Relaxed structures: P63/mmc C(0001) on I-42d ZnSiAs2(110)

16 cells of C(0001) on 2 of ZnSiAs2(110), with [5-4-10] along [1-11]; the film is strained by +4.8% and −1.6% in the plane and +0.4% along its normal. The learned potential PET-MAD placed the film on the substrate, for up to three pairs of terminations. DFT then relaxed up to 6 Å on each side of the interface, with the rest of the substrate held and the rest of the film rigid, and the same atoms of each slab alone.

The interface (As48C128Si24Zn24), relaxed in r2SCAN+rVV10:
224
Lattice="6.734 0 0 2.5526 12.8024 0 0 0 50.4" pbc="T T F"
As 1.37 3.942 6.921
As 6.013 10.343 6.921
As 5.725 0.596 7.226
As 3.635 6.998 7.226
Zn 6.029 3.013 7.72
Si 1.563 6.024 7.742
Zn 3.938 9.414 7.72
Si 6.207 12.425 7.742
As 2.271 0.794 9.216
Zn 2.264 3.272 9.164
As 6.914 7.196 9.216
Zn 6.907 9.673 9.164
Si 4.679 6.389 9.252
Si 2.588 12.79 9.252
As 4.592 4.024 9.358
As 2.501 10.425 9.358
As 5.685 0.818 11.21
As 3.595 7.219 11.21
Zn 3.385 0.008 11.275
Si 5.686 3.183 11.271
As 1.19 3.961 11.287
Zn 1.294 6.41 11.275
Si 3.595 9.584 11.271
As 5.833 10.363 11.287
Zn 0 0 13.234
Si 2.322 3.201 13.234
As 4.556 3.96 13.184
Zn 4.643 6.401 13.234
Si 6.965 9.602 13.234
As 2.466 10.362 13.184
As 2.293 0.841 13.284
As 6.936 7.242 13.284
Si 3.367 0 15.211
Zn 5.689 3.201 15.211
As 1.248 4.041 15.161
Si 1.276 6.401 15.211
Zn 3.598 9.602 15.211
As 5.891 10.442 15.161
As 5.602 0.76 15.261
As 3.511 7.161 15.261
As 2.235 0.76 17.138
As 6.878 7.161 17.138
Si 0 0 17.188
Zn 2.322 3.201 17.188
As 4.615 4.041 17.238
Si 4.643 6.401 17.188
Zn 6.965 9.602 17.188
As 2.524 10.442 17.238
As 5.66 0.841 19.115
As 3.569 7.242 19.115
Zn 3.367 0 19.165
Si 5.689 3.201 19.165
As 1.189 3.96 19.215
Zn 1.276 6.401 19.165
Si 3.598 9.602 19.165
As 5.833 10.362 19.215
Zn 0 0 21.142
Si 2.322 3.201 21.142
As 4.556 3.96 21.092
Zn 4.643 6.401 21.142
Si 6.965 9.602 21.142
As 2.466 10.362 21.092
As 2.293 0.841 21.192
As 6.936 7.242 21.192
Si 3.367 0 23.119
Zn 5.689 3.201 23.119
As 1.248 4.041 23.069
Si 1.276 6.401 23.119
Zn 3.598 9.602 23.119
As 5.891 10.442 23.069
As 5.602 0.76 23.169
As 3.511 7.161 23.169
As 2.232 0.761 25.057
Zn 2.34 3.215 25.09
Si 4.641 6.378 25.078
As 6.875 7.16 25.06
Zn 6.986 9.614 25.087
Si 2.551 12.784 25.079
As 4.643 4.016 25.153
As 2.553 10.422 25.152
As 5.661 0.822 27.006
As 3.564 7.223 26.999
Si 5.721 3.186 27.103
Si 3.628 9.587 27.099
As 5.849 10.421 27.143
Zn 3.33 0.097 27.161
As 1.207 4.019 27.152
Zn 7.967 6.498 27.172
Si 2.592 2.827 28.591
Zn 4.997 6.192 28.644
Si 7.228 9.226 28.582
Zn 2.918 12.593 28.648
As 4.678 3.78 29.13
As 2.578 10.182 29.124
As 2.453 0.737 29.406
As 7.076 7.141 29.413
C 7.042 3.36 32.644
C 1.758 3.631 32.645
C 2.313 4.958 32.648
C 3.034 0.158 32.676
C 4.484 0.428 32.664
C 0.669 0.961 32.663
C 2.119 1.232 32.679
C 5.037 1.756 32.66
C 6.487 2.033 32.653
C 2.673 2.559 32.664
C 4.123 2.83 32.663
C 4.677 4.157 32.652
C 6.126 4.432 32.656
C 3.763 5.229 32.65
C 6.682 5.759 32.659
C 1.399 6.03 32.658
C 4.315 6.559 32.653
C 5.765 6.83 32.663
C 1.952 7.358 32.664
C 3.401 7.633 32.658
C 6.32 8.158 32.666
C 7.771 8.431 32.67
C 3.954 8.961 32.66
C 5.404 9.23 32.655
C 8.321 9.76 32.664
C 3.038 10.032 32.665
C 5.956 10.559 32.653
C 7.405 10.832 32.653
C 3.588 11.361 32.664
C 5.039 11.63 32.665
C 7.956 12.161 32.654
C 2.672 12.433 32.656
C 4.345 0.527 35.998
C 5.794 0.798 35.996
C 1.98 1.327 35.996
C 3.429 1.599 35.998
C 6.346 2.127 35.999
C 1.062 2.397 35.993
C 3.982 2.928 35.998
C 5.431 3.2 35.994
C 1.615 3.726 35.993
C 3.063 3.998 35.996
C 5.986 4.528 35.996
C 7.435 4.8 35.993
C 3.62 5.325 35.997
C 5.068 5.598 35.995
C 1.256 6.127 35.995
C 2.705 6.397 35.999
C 5.622 6.926 35.996
C 7.072 7.197 35.998
C 3.258 7.725 35.998
C 4.708 8 35.996
C 7.625 8.527 35.997
C 2.341 8.798 36.001
C 5.261 9.33 35.997
C 6.71 9.602 35.997
C 2.892 10.129 36
C 4.342 10.401 35.998
C 7.263 10.931 35.997
C 8.712 11.203 35.997
C 4.896 11.73 35.998
C 6.345 12 35.998
C 2.53 12.531 35.999
C 3.979 12.8 35.996
C 3.079 0.095 39.348
C 4.529 0.365 39.348
C 0.713 0.895 39.348
C 2.163 1.166 39.348
C 5.082 1.696 39.348
C 6.531 1.966 39.348
C 2.716 2.496 39.348
C 4.166 2.766 39.348
C 7.084 3.296 39.348
C 1.8 3.566 39.348
C 4.719 4.096 39.348
C 6.168 4.366 39.348
C 2.353 4.896 39.348
C 3.803 5.166 39.348
C 6.721 5.696 39.348
C 1.437 5.967 39.348
C 4.355 6.496 39.348
C 5.805 6.767 39.348
C 1.99 7.297 39.348
C 3.439 7.567 39.348
C 6.358 8.097 39.348
C 7.808 8.367 39.348
C 3.992 8.897 39.348
C 5.442 9.167 39.348
C 8.361 9.697 39.348
C 3.076 9.967 39.348
C 5.995 10.497 39.348
C 7.444 10.768 39.348
C 3.629 11.297 39.348
C 5.079 11.568 39.348
C 7.997 12.098 39.348
C 2.713 12.368 39.348
C 4.399 0.422 42.914
C 5.848 0.693 42.915
C 2.033 1.223 42.914
C 3.482 1.493 42.915
C 6.401 2.023 42.914
C 1.117 2.293 42.915
C 4.036 2.823 42.914
C 5.485 3.093 42.915
C 1.67 3.623 42.914
C 3.119 3.893 42.915
C 6.038 4.423 42.914
C 7.488 4.694 42.915
C 3.672 5.223 42.914
C 5.122 5.494 42.915
C 1.307 6.023 42.914
C 2.756 6.294 42.915
C 5.675 6.824 42.914
C 7.125 7.094 42.915
C 3.309 7.624 42.914
C 4.759 7.894 42.915
C 7.678 8.424 42.914
C 2.393 8.694 42.915
C 5.312 9.224 42.914
C 6.761 9.495 42.915
C 2.946 10.024 42.914
C 4.396 10.295 42.915
C 7.314 10.824 42.914
C 8.764 11.095 42.915
C 4.949 11.625 42.914
C 6.398 11.895 42.915
C 2.583 12.425 42.914
C 4.033 12.695 42.915

The strained slab of P63/mmc C(0001) alone (C128), relaxed in r2SCAN+rVV10:
128
Lattice="6.734 0 0 2.5526 12.8024 0 0 0 24" pbc="T T F"
C 3.034 0.156 7.034
C 4.484 0.432 7.035
C 0.673 0.962 7.037
C 2.123 1.233 7.034
C 5.04 1.759 7.032
C 6.49 2.032 7.037
C 2.678 2.56 7.035
C 4.128 2.834 7.035
C 7.042 3.361 7.036
C 1.759 3.629 7.034
C 4.673 4.166 7.036
C 6.125 4.432 7.035
C 2.309 4.958 7.035
C 3.758 5.237 7.036
C 6.676 5.761 7.033
C 1.393 6.031 7.037
C 4.312 6.564 7.036
C 5.763 6.836 7.034
C 1.946 7.359 7.036
C 3.395 7.636 7.034
C 6.314 8.164 7.035
C 7.766 8.431 7.036
C 3.946 8.965 7.032
C 5.396 9.234 7.037
C 8.311 9.763 7.036
C 3.027 10.035 7.034
C 5.945 10.563 7.034
C 7.395 10.835 7.034
C 3.578 11.364 7.033
C 5.028 11.633 7.036
C 7.95 12.162 7.033
C 2.666 12.439 7.034
C 1.408 0.027 10.399
C 4.329 0.546 10.399
C 5.777 0.826 10.4
C 1.962 1.355 10.398
C 3.413 1.619 10.399
C 6.33 2.155 10.398
C 1.045 2.425 10.399
C 3.961 2.95 10.399
C 5.41 3.223 10.4
C 1.6 3.752 10.4
C 3.049 4.024 10.399
C 5.966 4.55 10.399
C 7.416 4.824 10.399
C 3.6 5.354 10.399
C 5.051 5.622 10.4
C 1.233 6.153 10.398
C 2.682 6.425 10.399
C 5.604 6.951 10.399
C 7.053 7.226 10.399
C 3.237 7.753 10.399
C 4.686 8.022 10.399
C 7.606 8.555 10.398
C 2.323 8.826 10.399
C 5.239 9.351 10.399
C 6.688 9.626 10.398
C 2.875 10.155 10.4
C 4.326 10.425 10.399
C 7.244 10.954 10.399
C 8.693 11.227 10.399
C 4.875 11.756 10.399
C 6.325 12.022 10.4
C 2.511 12.556 10.399
C 3.034 0.18 13.749
C 4.484 0.451 13.75
C 0.669 0.981 13.749
C 2.118 1.251 13.75
C 5.037 1.781 13.749
C 6.487 2.051 13.75
C 2.671 2.581 13.749
C 4.121 2.851 13.75
C 7.039 3.381 13.749
C 1.755 3.651 13.75
C 4.674 4.181 13.749
C 6.124 4.452 13.75
C 2.308 4.981 13.749
C 3.758 5.252 13.75
C 6.676 5.782 13.749
C 1.392 6.052 13.75
C 4.311 6.582 13.749
C 5.76 6.852 13.75
C 1.945 7.382 13.749
C 3.395 7.652 13.75
C 6.313 8.182 13.749
C 7.763 8.452 13.75
C 3.947 8.982 13.749
C 5.397 9.252 13.75
C 8.316 9.782 13.749
C 3.031 10.053 13.75
C 5.95 10.582 13.749
C 7.4 10.853 13.75
C 3.584 11.383 13.749
C 5.034 11.653 13.75
C 7.953 12.183 13.749
C 2.668 12.453 13.75
C 4.354 0.508 17.316
C 5.804 0.778 17.317
C 1.988 1.308 17.316
C 3.438 1.578 17.317
C 6.357 2.108 17.316
C 1.072 2.378 17.317
C 3.991 2.908 17.316
C 5.44 3.178 17.317
C 1.625 3.708 17.316
C 3.075 3.979 17.317
C 5.993 4.508 17.316
C 7.443 4.779 17.317
C 3.628 5.309 17.316
C 5.077 5.579 17.317
C 1.262 6.109 17.316
C 2.712 6.379 17.317
C 5.63 6.909 17.316
C 7.08 7.179 17.317
C 3.265 7.709 17.316
C 4.714 7.979 17.317
C 7.633 8.509 17.316
C 2.349 8.78 17.317
C 5.267 9.309 17.316
C 6.717 9.58 17.317
C 2.902 10.11 17.316
C 4.351 10.38 17.317
C 7.27 10.91 17.316
C 8.719 11.18 17.317
C 4.904 11.71 17.316
C 6.354 11.98 17.317
C 2.538 12.51 17.316
C 3.988 12.78 17.317
